Relaxed structures from a DFT study of an interstitial N2 molecule in amorphous In-Ga-Zn oxide (In:Ga:Zn = 4:1:1)

They can include metastable forms and reference structures, such as a clean host or a free molecule. Learned potentials proposed many of the starting structures, and made any amorphous part.

A periodic cell (Ga12In48O102Zn12), relaxed in r2SCAN:
174
Lattice="13.1555 0 0 0 13.1555 0 0 0 13.1555" pbc="T T T"
O 1.246 0.55 0.073
In 3.679 7.242 0.106
In 8.69 3.621 0.304
O 4.742 3.444 0.361
In 7.17 7.033 0.475
O 9.572 11.273 0.562
O 2.371 5.639 0.667
O 2.474 11.403 0.718
Ga 11.504 1.563 0.767
In 3.142 0.301 1.008
In 5.97 1.792 0.959
O 9.684 1.784 1.04
In 10.486 6.617 1.218
In 0.43 11.937 1.197
O 11.714 12.944 1.175
O 12.143 5.274 1.285
O 0.728 8.223 1.286
O 5.354 10.947 1.405
O 7.436 0.221 1.578
O 8.894 8.009 1.632
In 3.296 4.086 1.735
O 7.374 3.071 1.929
In 3.577 9.911 1.853
O 9.663 4.637 2.038
In 0.722 6.225 2.008
O 6.53 5.981 2.095
O 3.839 7.856 2.093
O 2.771 2.109 2.204
O 12.121 2.503 2.247
O 4.814 0.453 2.41
O 12.267 10.657 2.407
In 10.4 11.556 2.48
Ga 11.421 4.177 2.582
In 8.603 1.513 2.927
O 1.258 4.286 2.896
In 6.361 12.028 2.869
O 1.262 13.088 2.887
O 11.745 7.303 2.993
In 0.856 2.124 3.149
In 7.782 4.782 3.204
In 13.088 8.934 3.18
O 8.486 10.932 3.337
In 5.154 6.88 3.378
O 6.293 8.689 3.441
O 2.015 10.023 3.371
In 8.369 8.735 3.526
O 4.031 4.955 3.583
O 10.115 0.051 3.83
O 1.59 6.953 3.863
In 3.823 1.472 3.982
O 7.326 0.355 4.252
O 8.799 6.411 4.342
O 11.279 4.631 4.392
O 5.39 2.662 4.55
O 8.403 3.072 4.459
O 5.387 11.095 4.486
In 1.63 11.835 4.562
In 2.187 5.038 4.675
O 6.381 5.489 4.805
In 10.845 6.923 4.815
O 10.099 8.931 4.783
O 12.866 1.873 4.904
Zn 8.619 12.215 4.894
O 2.273 2.671 5.011
In 2.407 8.61 4.982
In 11.727 0.21 5.16
O 4.489 7.896 5.244
Ga 5.8 9.368 5.22
O 3.116 0.048 5.287
Ga 5.088 4.275 5.345
O 12.829 11.641 5.277
O 0.077 8.694 5.397
Zn 9.55 4.194 5.471
In 6.959 1.866 5.704
O 7.48 8.507 5.701
Ga 7.501 6.623 5.843
In 12.51 3.67 5.918
O 2.62 10.534 5.979
O 0.768 5.12 6.152
O 3.761 5.113 6.345
In 4.533 11.933 6.26
Ga 1.898 1.794 6.623
In 9.155 9.493 6.557
Zn 12.607 10.17 6.574
O 8.756 11.553 6.647
O 8.586 5.428 6.834
O 11.39 6.534 6.817
In 0.333 7.047 6.805
O 2.41 7.598 6.82
O 10.702 3.567 6.922
Ga 4.215 6.933 6.931
O 5.408 10.09 6.938
O 5.759 0.426 6.974
O 8.445 1.269 6.975
O 5.974 3.418 7.049
O 11.166 0.381 7.118
O 6.156 6.632 7.296
O 1.319 0.247 7.497
O 0.363 2.683 7.524
O 10.932 9.973 7.68
O 3.229 2.409 7.797
Ga 2.348 10.532 7.814
Zn 10.515 11.86 7.829
Zn 9.88 2.072 7.898
In 7.539 12.876 8.013
In 7.07 4.727 8.222
In 10.279 5.195 8.185
O 8.715 8.386 8.245
O 0.595 10.286 8.15
O 3.623 11.89 8.239
Zn 12.729 0.651 8.29
In 3.335 4.412 8.447
In 5.19 1.901 8.503
O 3.888 6.431 8.762
Zn 7.042 7.781 8.765
O 0.537 6.97 8.852
O 8.694 3.615 8.954
O 3.179 9.405 9.008
In 5.087 10.235 9.083
O 6.926 11.205 9.12
Ga 0.386 3.329 9.236
In 2.404 0.204 9.303
O 9.23 12.452 9.377
O 11.001 1.767 9.483
In 10.267 8.796 9.473
O 12.013 12.241 9.499
O 6.801 1.109 9.674
O 12.033 4.373 9.669
O 1.72 4.468 9.747
In 2.246 7.741 9.674
O 10.207 6.51 9.847
O 4.861 3.818 9.898
O 7.188 5.956 9.917
O 5.765 8.454 9.981
O 0.778 1.673 10.111
Ga 10.684 0.131 10.19
O 4.071 1.088 10.154
In 12.273 6.497 10.245
In 0.042 10.602 10.175
O 12.058 8.75 10.422
Ga 8.184 11.263 10.432
Zn 7.992 2.501 10.503
In 5.193 6.474 10.533
O 1.665 11.926 10.576
Zn 11.127 3.091 10.939
Zn 8.822 5.547 10.987
O 9.38 10.006 10.963
O 4.715 11.257 11.074
Zn 5.56 13.103 11.051
O 1.426 9.123 11.209
O 3.099 6.623 11.281
O 9.404 3.668 11.501
In 4.136 2.679 11.626
In 1.703 5.114 11.819
In 2.766 10.668 11.779
O 10.299 0.129 11.937
O 7.245 12.004 11.864
Ga 0.813 1.79 11.987
O 0.136 6.431 11.986
O 2.129 3.114 12.247
O 7.439 2.004 12.406
O 12.233 2.337 12.398
O 12.79 10.792 12.508
O 5.479 6.462 12.576
In 12.976 8.581 12.582
In 5.845 10.345 12.623
O 4.654 0.802 12.72
O 7.288 8.92 12.741
Zn 11.202 11.761 12.702
O 8.732 5.824 12.922
O 3.938 9.283 12.883
In 8.505 0.166 12.98
O 10.963 8.09 12.973
In 9.298 9.325 13.021

A periodic cell (Ga12In48N2O102Zn12), relaxed in r2SCAN:
176
Lattice="13.1555 0 0 0 13.1555 0 0 0 13.1555" pbc="T T T"
O 1.116 0.52 0.222
In 3.632 7.276 0.159
In 8.76 3.675 0.398
In 7.213 6.955 0.431
O 4.602 3.262 0.578
O 9.552 11.174 0.608
O 2.364 5.644 0.716
O 2.38 11.34 0.824
Ga 11.433 1.498 0.861
O 9.615 1.757 1.047
In 5.881 1.601 1.083
In 10.51 6.616 1.181
In 2.945 0.216 1.338
O 12.123 5.22 1.285
O 0.743 8.227 1.293
In 0.335 11.873 1.271
O 11.617 12.881 1.267
O 5.376 10.915 1.403
O 8.905 7.978 1.607
O 7.47 0.108 1.688
O 7.349 3.035 1.845
In 3.212 4.089 1.854
In 3.601 9.919 1.896
In 0.676 6.229 2.017
O 9.653 4.656 2.094
O 6.512 5.945 2.053
O 3.799 7.87 2.137
O 12.067 2.471 2.325
O 2.705 2.112 2.375
O 12.249 10.623 2.536
In 10.348 11.468 2.533
O 4.775 0.391 2.561
Ga 11.408 4.173 2.632
In 8.576 1.48 2.927
In 6.356 11.954 2.919
O 1.231 13.079 2.933
O 1.206 4.327 2.975
O 11.786 7.259 2.981
In 7.739 4.772 3.208
In 13.14 8.888 3.219
In 0.812 2.169 3.269
In 5.16 6.898 3.364
O 6.278 8.696 3.442
O 2.034 10.049 3.424
O 8.455 10.896 3.399
In 8.355 8.693 3.502
O 3.988 5.026 3.613
O 10.096 0.017 3.859
O 1.529 7.046 3.865
In 3.852 1.541 4.105
O 7.304 0.358 4.293
O 8.75 6.489 4.269
O 8.42 3.08 4.402
O 11.245 4.633 4.444
O 5.441 2.749 4.462
O 5.356 11.078 4.515
In 1.676 11.858 4.604
In 2.19 5.15 4.713
O 10.13 8.924 4.739
O 6.348 5.571 4.768
In 10.804 6.891 4.766
Zn 8.592 12.23 4.927
O 12.807 1.934 5.002
In 2.424 8.672 5.027
In 11.706 0.236 5.134
O 2.267 2.721 5.107
Ga 5.794 9.386 5.25
O 3.174 0.032 5.289
O 4.477 7.943 5.253
Ga 5.142 4.305 5.392
O 12.9 11.758 5.4
Zn 9.526 4.129 5.516
O 0.09 8.755 5.453
In 7.004 1.905 5.696
O 7.483 8.556 5.69
Ga 7.471 6.674 5.816
In 12.514 3.744 6.019
O 0.736 5.221 6.126
O 2.601 10.586 6.053
In 4.594 11.992 6.293
O 3.792 5.183 6.365
In 9.201 9.459 6.519
Zn 12.6 10.195 6.568
O 8.517 5.427 6.729
O 8.743 11.513 6.652
Ga 1.906 1.937 6.753
O 11.358 6.599 6.795
In 0.307 7.104 6.831
O 2.384 7.619 6.817
O 8.609 1.248 6.857
O 6.15 3.485 6.879
O 5.799 0.513 6.981
O 10.697 3.621 7.017
Ga 4.217 7.036 6.957
O 5.374 10.115 6.97
O 11.302 0.257 7.179
O 6.146 6.762 7.296
O 1.493 0.327 7.565
O 0.482 2.881 7.598
Zn 10.201 1.875 7.695
O 10.969 9.976 7.668
Zn 10.377 11.814 7.82
O 3.287 2.454 7.904
Ga 2.326 10.738 7.865
In 7.579 12.967 8.01
In 10.129 5.389 8.1
Zn 12.974 12.825 8.061
O 8.798 8.31 8.193
O 0.521 10.792 8.169
In 6.896 4.913 8.295
O 3.68 12.016 8.294
In 3.353 4.545 8.417
In 5.304 2.075 8.528
O 3.857 6.619 8.796
Zn 7.064 7.971 8.801
O 0.561 6.944 8.877
O 3.079 9.534 9.011
In 5.014 10.413 9.119
O 6.902 11.291 9.069
O 8.687 4.213 9.173
O 5.182 4.109 9.316
In 2.533 0.361 9.421
Ga 0.514 3.272 9.373
O 9.244 12.365 9.364
O 7.045 1.34 9.451
In 10.352 8.758 9.453
O 10.385 1.844 9.635
In 2.22 7.837 9.72
O 12.016 12.3 9.694
O 1.893 4.405 9.869
O 10.298 6.541 9.863
O 12.204 4.265 9.95
O 7.142 6.269 9.967
O 5.779 8.699 10.017
Zn 8.43 2.464 10.095
Ga 10.608 0.146 10.227
O 4.239 1.258 10.289
O 0.908 1.672 10.274
In 12.316 6.424 10.284
In 0.075 10.675 10.32
O 12.154 8.789 10.399
Ga 8.162 11.154 10.366
In 5.172 6.754 10.555
O 1.721 12.021 10.615
Zn 8.768 5.475 10.883
O 9.371 9.904 10.897
Zn 11.09 3.119 11.043
O 4.72 11.371 11.144
O 3.074 6.703 11.318
O 1.462 9.223 11.27
Zn 5.655 0.033 11.404
O 9.277 3.446 11.605
N 5.863 3.592 11.579
N 6.659 4.258 11.924
In 1.726 5.14 11.867
In 2.795 10.797 11.882
O 7.307 11.736 11.889
O 10.214 0.041 11.972
In 3.807 2.364 12.011
O 0.17 6.471 12.028
Ga 0.7 1.74 12.123
O 6.906 1.304 12.381
O 12.113 2.234 12.461
O 1.935 3.139 12.479
O 5.432 6.529 12.598
In 12.999 8.59 12.592
In 5.849 10.259 12.601
O 12.763 10.799 12.569
O 7.288 8.823 12.705
Zn 11.151 11.732 12.739
O 8.862 5.824 12.867
O 3.927 9.304 12.896
O 4.299 0.576 12.954
O 10.994 8.103 12.959
In 9.28 9.272 12.966
In 8.425 13.151 13.017

A periodic cell (Ga12In48N2O102Zn12), relaxed in HSE06:
176
Lattice="13.1555 0 0 0 13.1555 0 0 0 13.1555" pbc="T T T"
O 1.127 0.523 0.22
In 3.667 7.261 0.154
In 8.779 3.683 0.398
In 7.222 6.954 0.434
O 4.575 3.235 0.588
O 9.569 11.16 0.613
O 2.383 5.643 0.706
O 2.375 11.341 0.829
Ga 11.437 1.504 0.878
In 5.876 1.607 1.08
O 9.623 1.767 1.066
In 10.519 6.643 1.199
O 12.13 5.26 1.308
O 0.704 8.221 1.291
In 0.336 11.88 1.272
O 11.626 12.886 1.266
In 2.934 0.22 1.351
O 5.354 10.9 1.44
O 8.909 7.977 1.615
O 7.469 0.107 1.687
O 7.356 3.04 1.822
In 3.209 4.084 1.863
In 3.575 9.901 1.884
In 0.702 6.234 2.005
O 9.661 4.666 2.079
O 6.518 5.954 2.052
O 3.827 7.864 2.12
O 12.099 2.502 2.305
O 2.696 2.111 2.393
In 10.36 11.47 2.529
O 4.776 0.407 2.551
Ga 11.413 4.188 2.629
O 12.261 10.634 2.552
In 8.57 1.484 2.92
In 6.34 11.975 2.919
O 1.239 13.072 2.934
O 1.228 4.336 2.972
O 11.759 7.283 3
In 7.742 4.775 3.192
In 13.127 8.883 3.216
In 0.815 2.181 3.291
In 5.166 6.895 3.365
O 2.046 10.035 3.424
O 8.483 10.888 3.386
O 6.296 8.67 3.473
In 8.359 8.698 3.501
O 3.98 5.035 3.601
O 1.533 7.057 3.841
O 10.116 0.006 3.86
In 3.837 1.524 4.113
O 7.321 0.373 4.282
O 8.744 6.474 4.266
O 8.407 3.084 4.384
O 11.235 4.633 4.437
O 5.41 2.728 4.496
O 5.462 11.093 4.562
In 1.685 11.841 4.593
In 2.197 5.178 4.699
O 6.344 5.557 4.753
In 10.785 6.887 4.767
O 10.101 8.902 4.758
Zn 8.588 12.217 4.909
O 12.755 1.956 4.979
In 2.419 8.665 5.026
In 11.716 0.231 5.131
O 2.242 2.668 5.109
O 3.218 13.119 5.244
O 4.473 7.947 5.253
Ga 5.808 9.376 5.269
Ga 5.156 4.295 5.411
O 12.925 11.778 5.411
Zn 9.521 4.126 5.505
O 0.093 8.747 5.454
In 7.004 1.895 5.694
O 7.482 8.543 5.72
Ga 7.464 6.663 5.799
In 12.502 3.749 6.015
O 2.584 10.563 6.05
O 0.715 5.224 6.068
In 4.615 11.981 6.305
O 3.794 5.169 6.361
In 9.197 9.461 6.526
Zn 12.612 10.198 6.567
O 8.726 11.505 6.643
O 8.515 5.433 6.721
Ga 1.904 1.975 6.791
O 11.365 6.581 6.774
In 0.308 7.089 6.817
O 2.379 7.576 6.781
O 8.603 1.243 6.86
O 6.178 3.482 6.873
Ga 4.213 7.023 6.944
O 5.801 0.51 6.987
O 10.695 3.629 7.014
O 5.353 10.104 6.985
O 11.308 0.25 7.169
O 6.14 6.737 7.282
O 1.5 0.368 7.598
O 0.486 2.927 7.606
Zn 10.205 1.873 7.687
O 10.968 9.988 7.659
Zn 10.354 11.82 7.798
O 3.311 2.492 7.89
Ga 2.331 10.717 7.858
In 7.575 12.981 8.021
In 10.117 5.407 8.076
Zn 12.98 12.817 8.06
O 8.816 8.329 8.201
O 0.531 10.805 8.176
In 6.903 4.908 8.289
O 3.669 12 8.293
In 3.383 4.556 8.431
In 5.303 2.074 8.528
O 3.861 6.625 8.791
Zn 7.07 7.951 8.762
O 0.553 6.983 8.865
O 3.077 9.512 9.003
In 5.006 10.407 9.123
O 6.866 11.337 9.093
O 8.697 4.24 9.168
O 5.205 4.097 9.294
In 2.533 0.333 9.438
O 7.05 1.37 9.431
Ga 0.542 3.278 9.389
O 9.236 12.343 9.363
In 10.359 8.774 9.456
O 10.375 1.829 9.633
In 2.214 7.835 9.733
O 12.023 12.311 9.712
O 10.328 6.545 9.834
O 1.91 4.431 9.863
O 12.241 4.257 9.995
O 7.132 6.267 9.95
O 5.8 8.704 9.985
Zn 8.438 2.488 10.082
Ga 10.592 0.131 10.224
O 4.22 1.259 10.29
O 0.936 1.681 10.286
In 12.329 6.411 10.265
In 0.076 10.684 10.325
O 12.146 8.816 10.404
Ga 8.139 11.145 10.37
In 5.184 6.79 10.543
O 1.728 12.004 10.627
Zn 8.772 5.49 10.875
O 9.329 9.876 10.892
Zn 11.091 3.103 11.042
O 4.709 11.342 11.17
O 3.092 6.712 11.315
O 1.455 9.226 11.271
Zn 5.618 0.012 11.426
O 9.281 3.451 11.612
N 5.791 3.627 11.592
N 6.634 4.229 11.919
In 1.74 5.156 11.86
In 2.785 10.784 11.898
O 7.301 11.712 11.907
O 10.175 0.022 11.963
In 3.777 2.339 12.025
O 0.19 6.487 11.993
Ga 0.697 1.747 12.13
O 6.876 1.273 12.39
O 12.107 2.208 12.463
O 1.929 3.154 12.457
O 5.455 6.547 12.575
In 12.986 8.594 12.583
In 5.838 10.265 12.643
O 12.764 10.802 12.578
Zn 11.152 11.746 12.746
O 7.276 8.838 12.757
O 8.849 5.827 12.861
O 3.919 9.297 12.907
O 4.273 0.57 12.963
O 10.985 8.114 12.967
In 9.27 9.275 12.968
In 8.404 13.14 13.015

A periodic cell (Ga12In48O102Zn12), relaxed in HSE06:
174
Lattice="13.1555 0 0 0 13.1555 0 0 0 13.1555" pbc="T T T"
O 1.268 0.558 0.054
In 3.688 7.242 0.122
In 8.713 3.618 0.31
O 4.713 3.42 0.359
In 7.178 7.028 0.49
O 9.596 11.257 0.57
O 2.385 5.635 0.662
O 2.484 11.426 0.729
Ga 11.51 1.569 0.772
In 5.979 1.8 0.936
In 3.149 0.325 0.997
O 9.693 1.779 1.057
In 10.495 6.636 1.229
In 0.44 11.957 1.197
O 11.727 12.95 1.16
O 12.153 5.31 1.297
O 0.709 8.208 1.277
O 5.349 10.939 1.431
O 7.44 0.226 1.577
In 3.292 4.075 1.742
O 8.898 8.001 1.659
In 3.571 9.908 1.847
O 7.383 3.069 1.911
O 9.673 4.639 2.021
In 0.745 6.221 2.002
O 6.548 5.989 2.113
O 3.867 7.861 2.092
O 2.766 2.102 2.22
O 12.156 2.527 2.216
O 4.822 0.483 2.386
O 12.288 10.675 2.422
In 10.43 11.579 2.47
Ga 11.434 4.185 2.566
In 8.604 1.517 2.928
O 1.284 4.282 2.888
In 6.339 12.066 2.869
O 1.227 13.094 2.894
O 11.725 7.337 2.995
In 0.857 2.124 3.167
In 7.773 4.757 3.193
In 13.087 8.934 3.16
O 8.529 10.952 3.318
In 5.157 6.866 3.386
O 2.024 10.007 3.356
O 6.312 8.659 3.461
In 8.36 8.814 3.501
O 4.029 4.953 3.571
O 10.143 0.048 3.834
O 1.603 6.945 3.84
In 3.825 1.466 3.987
O 7.339 0.369 4.243
O 11.313 4.642 4.362
O 8.859 6.212 4.449
O 8.402 3.065 4.456
O 5.504 11.091 4.521
In 1.643 11.816 4.538
O 5.372 2.65 4.594
In 2.199 5.041 4.662
O 6.373 5.476 4.808
In 10.857 6.92 4.806
O 10.045 8.883 4.784
O 12.824 1.907 4.889
Zn 8.625 12.217 4.883
O 2.264 2.626 5.018
In 2.404 8.591 4.965
In 11.753 0.214 5.16
O 4.486 7.89 5.236
Ga 5.817 9.341 5.235
O 3.197 13.094 5.176
O 12.861 11.66 5.287
Ga 5.102 4.263 5.393
Zn 9.52 4.299 5.428
O 0.074 8.678 5.382
In 6.967 1.861 5.707
O 7.489 8.466 5.706
In 12.472 3.694 5.903
Ga 7.493 6.592 5.858
O 2.617 10.496 5.957
O 0.753 5.121 6.097
In 4.559 11.908 6.252
O 3.757 5.106 6.352
In 9.147 9.483 6.559
Zn 12.626 10.168 6.568
O 8.735 11.536 6.636
Ga 1.86 1.892 6.678
O 11.402 6.518 6.797
In 0.34 7.029 6.792
O 2.405 7.574 6.79
O 10.658 3.605 6.89
O 8.548 5.461 6.932
Ga 4.204 6.924 6.931
O 5.4 10.067 6.946
O 5.753 0.422 6.981
O 8.43 1.256 6.989
O 11.18 0.369 7.108
O 5.989 3.417 7.068
O 6.127 6.625 7.299
O 1.332 0.313 7.505
O 0.339 2.746 7.525
O 10.93 9.977 7.659
O 3.24 2.464 7.792
Ga 2.364 10.48 7.785
Zn 10.483 11.861 7.802
Zn 9.87 2.097 7.881
In 7.523 12.878 8.021
O 0.611 10.303 8.149
In 10.27 5.207 8.177
O 3.61 11.856 8.217
Zn 12.722 0.638 8.311
In 7.058 4.715 8.262
O 8.706 8.444 8.271
In 5.174 1.893 8.504
In 3.357 4.428 8.489
Zn 7.042 7.763 8.732
O 3.89 6.436 8.78
O 0.532 6.997 8.84
O 8.677 3.609 8.985
O 3.191 9.36 8.979
In 5.074 10.232 9.084
O 6.882 11.245 9.143
Ga 0.387 3.348 9.249
In 2.404 0.16 9.29
O 9.217 12.423 9.368
O 10.972 1.75 9.477
In 10.27 8.82 9.474
O 12.011 12.235 9.518
O 6.777 1.102 9.677
O 12.03 4.379 9.675
O 1.717 4.494 9.748
In 2.23 7.741 9.696
O 10.216 6.516 9.831
O 4.859 3.761 9.901
O 7.16 5.957 9.931
O 5.799 8.483 9.974
O 4.043 1.066 10.134
O 0.767 1.686 10.102
Ga 10.661 0.114 10.178
In 12.274 6.502 10.224
In 0.052 10.601 10.166
O 12.052 8.764 10.418
Ga 8.162 11.251 10.434
Zn 7.976 2.495 10.515
In 5.198 6.555 10.548
O 1.669 11.913 10.577
Zn 11.113 3.082 10.926
Zn 8.822 5.552 10.989
O 9.344 9.984 10.966
Zn 5.548 13.086 11.034
O 4.701 11.235 11.096
O 1.425 9.135 11.209
O 3.106 6.642 11.292
O 9.405 3.677 11.519
In 4.116 2.659 11.617
In 1.713 5.132 11.818
In 2.753 10.675 11.805
O 10.269 0.101 11.921
O 0.148 6.447 11.949
O 7.243 11.986 11.88
Ga 0.807 1.796 11.976
O 2.12 3.127 12.213
O 7.46 1.991 12.417
O 12.224 2.32 12.388
O 12.805 10.791 12.519
O 5.485 6.499 12.581
In 12.968 8.588 12.577
In 5.834 10.349 12.649
O 4.654 0.81 12.705
Zn 11.211 11.763 12.7
O 7.277 8.934 12.805
O 8.727 5.836 12.925
O 3.921 9.286 12.9
In 8.501 0.154 12.984
O 10.958 8.109 12.989
In 9.288 9.326 13.028
